Relaxed structures from a DFT study of Mo(N(CH3)2)2 adsorbed on Si-terminated Mo5Si3(110)

They can include metastable forms and reference structures, such as a clean host or a free molecule. Learned potentials proposed many of the starting structures, and made any amorphous part.

A slab (C4H12Mo31N2Si24), relaxed in rev-vdW-DF2 with the first 21 atoms held:
73
Lattice="10.0396 0 0 -0.743 10.012 0 0 0 25" pbc="T T F"
Si 9.141 0.834 6
Si 7.344 2.503 6
Si 5.547 4.172 6
Si 3.75 5.84 6
Si 1.953 7.509 6
Si 0.156 9.178 6
Mo 6.842 0.161 7.01
Mo 1.4 1.508 7.01
Mo 3.248 3.498 7.01
Mo 7.846 4.845 7.01
Mo -0.346 6.835 7.01
Mo 4.251 8.183 7.01
Si 4.121 0.834 7.129
Si 0.527 4.172 7.129
Si 6.973 7.509 7.129
Mo 8.93 2.409 8.058
Mo 5.758 2.597 8.058
Mo 5.335 5.746 8.058
Mo 2.164 5.935 8.058
Mo 1.741 9.083 8.058
Mo 8.61 9.272 8.058
Mo 5.002 0.01 9.424
Si 0.761 0.83 9.373
Si 7.47 0.822 9.379
Mo 3.233 1.647 9.425
Mo 1.413 3.347 9.424
Si 3.859 4.184 9.382
Si 7.224 4.169 9.377
Si 0.274 7.488 9.401
Si 3.639 7.504 9.361
Mo 6.094 8.32 9.426
Mo -0.363 4.988 9.463
Mo 7.857 6.681 9.459
Mo 8.916 2.4 10.737
Mo 5.712 2.578 10.697
Mo 5.369 5.731 10.745
Mo 2.168 5.978 10.709
Mo 1.749 9.108 10.709
Mo 8.623 9.209 10.738
Mo 6.85 0.142 11.728
Mo 1.427 1.514 11.715
Mo 3.207 3.46 11.726
Mo 4.285 8.2 11.705
Si 4.124 0.82 11.846
Si 0.545 4.137 11.781
Mo 7.777 4.818 11.792
Si 6.954 7.516 11.835
Mo -0.384 6.812 11.904
Si 0.189 9.222 12.749
Si 9.137 0.819 12.756
Si 7.261 2.43 12.751
Si 5.478 4.095 12.799
Si 3.792 5.898 12.797
Si 2.051 7.589 12.815
H 8.605 4.4 13.646
Mo 1.54 5.291 13.692
N -0.381 6.223 14.064
C 8.593 5.272 14.357
H 7.603 5.767 14.385
H 0.826 2.598 14.915
H 0.433 7.9 15.108
C -0.396 7.188 15.186
H 8.691 7.751 15.196
N 1.968 4.325 15.331
H 8.731 4.748 15.328
H 2.401 2.289 15.693
C 1.535 2.977 15.665
H 3.156 5.913 16.056
H -0.304 6.641 16.143
C 2.886 4.88 16.316
H 3.815 4.279 16.352
H 1.048 2.96 16.66
H 2.431 4.874 17.324

A slab (C4H12Mo31N2Si24), relaxed in rev-vdW-DF2 with the first 21 atoms held:
73
Lattice="10.0396 0 0 -0.743 10.012 0 0 0 25" pbc="T T F"
Si 9.141 0.834 6
Si 7.344 2.503 6
Si 5.547 4.172 6
Si 3.75 5.84 6
Si 1.953 7.509 6
Si 0.156 9.178 6
Mo 6.842 0.161 7.01
Mo 1.4 1.508 7.01
Mo 3.248 3.498 7.01
Mo 7.846 4.845 7.01
Mo -0.346 6.835 7.01
Mo 4.251 8.183 7.01
Si 4.121 0.834 7.129
Si 0.527 4.172 7.129
Si 6.973 7.509 7.129
Mo 8.93 2.409 8.058
Mo 5.758 2.597 8.058
Mo 5.335 5.746 8.058
Mo 2.164 5.935 8.058
Mo 1.741 9.083 8.058
Mo 8.61 9.272 8.058
Si 0.807 0.837 9.436
Si 7.462 0.842 9.391
Mo 3.23 1.659 9.427
Mo 1.417 3.349 9.449
Si 3.882 4.172 9.383
Si 7.219 4.173 9.375
Mo -0.356 4.981 9.42
Mo 7.869 6.684 9.388
Si 0.286 7.5 9.366
Si 3.614 7.532 9.424
Mo 6.083 8.339 9.434
Mo 4.277 10.01 9.429
Mo 8.957 2.39 10.736
Mo 5.336 5.814 10.721
Mo 8.568 9.286 10.719
Mo 5.795 2.601 10.75
Mo 2.177 5.915 10.759
Mo 1.707 9.046 10.755
Si 4.144 0.872 11.665
Mo 7.859 4.822 11.72
Mo -0.344 6.773 11.702
Si 7.063 7.437 11.725
Mo 3.25 3.552 11.764
Si 0.517 4.17 11.826
Mo 6.838 0.124 11.878
Mo 1.414 1.531 12.022
Mo 4.319 8.265 11.95
Si 5.593 4.244 12.747
Si 9.114 0.82 12.773
Si 7.362 2.53 12.789
Si 3.801 5.872 12.799
Si -0.005 9.013 12.796
Si 1.906 7.471 12.852
Mo 2.166 9.871 13.465
N 5.294 9.183 13.705
H 3.596 2.97 13.804
H 6.755 7.646 14.043
H 4.759 0.845 14.064
N 1.962 1.654 14.198
C 2.76 2.826 14.532
H 2.148 3.744 14.591
C 6.125 8.352 14.599
C 4.486 10.001 14.605
H 0.4 0.582 15.181
H 6.787 8.996 15.208
H 3.723 9.375 15.152
C 0.993 1.496 15.302
H 0.303 2.36 15.346
H 5.477 7.762 15.274
H 5.838 0.47 15.393
H 3.296 2.713 15.5
H 1.535 1.44 16.266

A slab (C4H12Mo31N2Si24), relaxed in rev-vdW-DF2 with the first 21 atoms held:
73
Lattice="10.0396 0 0 -0.743 10.012 0 0 0 25" pbc="T T F"
Si 9.141 0.834 6
Si 7.344 2.503 6
Si 5.547 4.172 6
Si 3.75 5.84 6
Si 1.953 7.509 6
Si 0.156 9.178 6
Mo 6.842 0.161 7.01
Mo 1.4 1.508 7.01
Mo 3.248 3.498 7.01
Mo 7.846 4.845 7.01
Mo -0.346 6.835 7.01
Mo 4.251 8.183 7.01
Si 4.121 0.834 7.129
Si 0.527 4.172 7.129
Si 6.973 7.509 7.129
Mo 8.93 2.409 8.058
Mo 5.758 2.597 8.058
Mo 5.335 5.746 8.058
Mo 2.164 5.935 8.058
Mo 1.741 9.083 8.058
Mo 8.61 9.272 8.058
Mo 5 0.013 9.42
Si 0.762 0.84 9.373
Si 7.46 0.826 9.367
Mo 3.231 1.657 9.448
Mo 1.419 3.347 9.432
Si 3.838 4.178 9.424
Si 7.226 4.16 9.373
Mo -0.362 5 9.432
Mo 7.858 6.682 9.448
Si 0.288 7.474 9.424
Si 3.63 7.513 9.356
Mo 6.088 8.325 9.42
Mo 8.898 2.375 10.736
Mo 5.685 2.594 10.709
Mo 5.379 5.745 10.719
Mo 2.213 5.987 10.738
Mo 1.737 9.127 10.719
Mo 8.612 9.199 10.709
Mo 6.836 0.153 11.712
Si 0.498 4.14 11.688
Mo 4.294 8.228 11.693
Si 4.126 0.831 11.836
Mo 1.383 1.476 11.761
Mo 7.815 4.826 11.761
Si 6.968 7.513 11.836
Mo 3.202 3.476 11.951
Mo -0.365 6.788 11.951
Si 9.081 0.744 12.743
Si 7.259 2.437 12.743
Si 5.552 4.158 12.767
Si 3.868 5.971 12.798
Si 2.075 7.637 12.798
Si 0.142 9.182 12.767
Mo 1.585 5.312 13.501
H 0.908 2.215 13.713
H 8.582 4.41 13.713
N 2.556 3.498 14.155
N -0.297 6.147 14.155
H 2.343 1.408 14.516
C 1.736 2.331 14.455
C 8.639 5.244 14.456
H 7.674 5.782 14.518
H 4.133 4.515 15.171
H 0.602 7.794 15.171
H 4.169 2.735 15.33
C 3.508 3.621 15.277
C -0.245 7.106 15.277
H 8.863 7.7 15.329
H 1.176 2.432 15.412
H 8.782 4.692 15.412
H 2.951 3.689 16.232
H -0.136 6.556 16.232

A slab (C4H12Mo31N2Si24), relaxed in rev-vdW-DF2 with the first 21 atoms held:
73
Lattice="10.0396 0 0 -0.743 10.012 0 0 0 25" pbc="T T F"
Si 9.141 0.834 6
Si 7.344 2.503 6
Si 5.547 4.172 6
Si 3.75 5.84 6
Si 1.953 7.509 6
Si 0.156 9.178 6
Mo 6.842 0.161 7.01
Mo 1.4 1.508 7.01
Mo 3.248 3.498 7.01
Mo 7.846 4.845 7.01
Mo -0.346 6.835 7.01
Mo 4.251 8.183 7.01
Si 4.121 0.834 7.129
Si 0.527 4.172 7.129
Si 6.973 7.509 7.129
Mo 8.93 2.409 8.058
Mo 5.758 2.597 8.058
Mo 5.335 5.746 8.058
Mo 2.164 5.935 8.058
Mo 1.741 9.083 8.058
Mo 8.61 9.272 8.058
Mo 4.996 0.024 9.431
Si 0.765 0.828 9.388
Si 7.457 0.829 9.376
Mo 3.225 1.642 9.433
Mo 1.406 3.352 9.441
Si 3.856 4.171 9.392
Si 7.214 4.165 9.375
Mo -0.37 4.994 9.421
Mo 7.846 6.691 9.433
Si 0.282 7.515 9.394
Si 3.633 7.516 9.367
Mo 6.087 8.325 9.434
Mo 8.912 2.398 10.723
Mo 5.724 2.585 10.721
Mo 5.358 5.739 10.737
Mo 2.164 5.966 10.688
Mo 8.594 9.231 10.728
Mo 1.758 9.123 10.761
Mo 6.824 0.147 11.736
Mo 1.414 1.55 11.744
Mo 7.833 4.872 11.73
Mo 4.246 8.208 11.722
Mo 3.21 3.492 11.785
Si 0.449 4.168 11.779
Mo -0.372 6.806 11.764
Si 4.119 0.842 11.857
Si 6.957 7.506 11.853
Si 0.111 9.197 12.735
Si 9.119 0.829 12.751
Si 7.333 2.496 12.758
Si 5.544 4.134 12.782
Si 3.802 5.891 12.751
Si 1.948 7.544 12.857
Mo 1.717 5.008 13.669
N 1.807 7.054 14.662
H -0.318 6.999 14.782
H 9.701 3.396 14.903
H 3.888 7.308 15.033
N 1.667 3.937 15.298
C 0.547 7.253 15.408
H 0.691 2.07 15.508
C 0.48 3.154 15.6
C 2.931 7.371 15.566
H 0.448 8.303 15.739
H 3.655 4.261 15.914
H 2.815 8.398 15.957
H 3.056 2.599 16.144
C 2.774 3.669 16.196
H 0.553 6.597 16.294
H 2.943 6.669 16.415
H 0.128 3.356 16.631
H 2.503 3.898 17.245

A slab (C4H12Mo31N2Si24), relaxed in rev-vdW-DF2 with the first 21 atoms held:
73
Lattice="10.0396 0 0 -0.743 10.012 0 0 0 25" pbc="T T F"
Si 9.141 0.834 6
Si 7.344 2.503 6
Si 5.547 4.172 6
Si 3.75 5.84 6
Si 1.953 7.509 6
Si 0.156 9.178 6
Mo 6.842 0.161 7.01
Mo 1.4 1.508 7.01
Mo 3.248 3.498 7.01
Mo 7.846 4.845 7.01
Mo -0.346 6.835 7.01
Mo 4.251 8.183 7.01
Si 4.121 0.834 7.129
Si 0.527 4.172 7.129
Si 6.973 7.509 7.129
Mo 8.93 2.409 8.058
Mo 5.758 2.597 8.058
Mo 5.335 5.746 8.058
Mo 2.164 5.935 8.058
Mo 1.741 9.083 8.058
Mo 8.61 9.272 8.058
Mo 4.997 0.008 9.425
Si 0.768 0.847 9.361
Si 7.481 0.821 9.382
Mo 3.234 1.652 9.424
Mo 1.401 3.356 9.426
Si 3.862 4.173 9.379
Si 7.217 4.175 9.377
Si 0.259 7.502 9.4
Si 3.623 7.496 9.373
Mo 6.085 8.331 9.424
Mo -0.365 4.992 9.459
Mo 7.852 6.682 9.463
Mo 8.912 2.441 10.745
Mo 5.742 2.55 10.697
Mo 5.328 5.732 10.738
Mo 2.1 5.943 10.738
Mo 1.765 9.093 10.709
Mo 8.652 9.279 10.709
Mo 6.807 0.118 11.726
Mo 1.415 1.543 11.705
Mo 3.229 3.505 11.728
Mo 4.255 8.21 11.715
Si 4.107 0.836 11.846
Si 0.535 4.153 11.834
Mo 7.823 4.775 11.793
Si 6.936 7.525 11.782
Mo -0.366 6.796 11.904
Si 1.994 7.546 12.749
Si 9.195 0.881 12.796
Si 7.273 2.428 12.799
Si 5.48 4.083 12.751
Si 3.735 5.836 12.756
Si 0.228 9.281 12.815
H 7.344 5.571 13.645
Mo 8.013 8.603 13.692
N 9.084 6.755 14.063
H 8.782 4.671 14.382
C 8.215 5.622 14.355
H 5.371 7.712 14.913
H 0.658 7.69 15.109
H 0.639 5.903 15.196
C 0.008 6.811 15.186
H 7.683 5.719 15.326
N 7.02 8.962 15.331
C 5.703 8.443 15.664
H 4.96 9.262 15.692
H 9.271 0.237 16.059
H 9.495 6.864 16.143
C 7.514 9.913 16.317
H 7.598 0.79 16.354
H 5.717 7.956 16.658
H 7.536 9.457 17.325
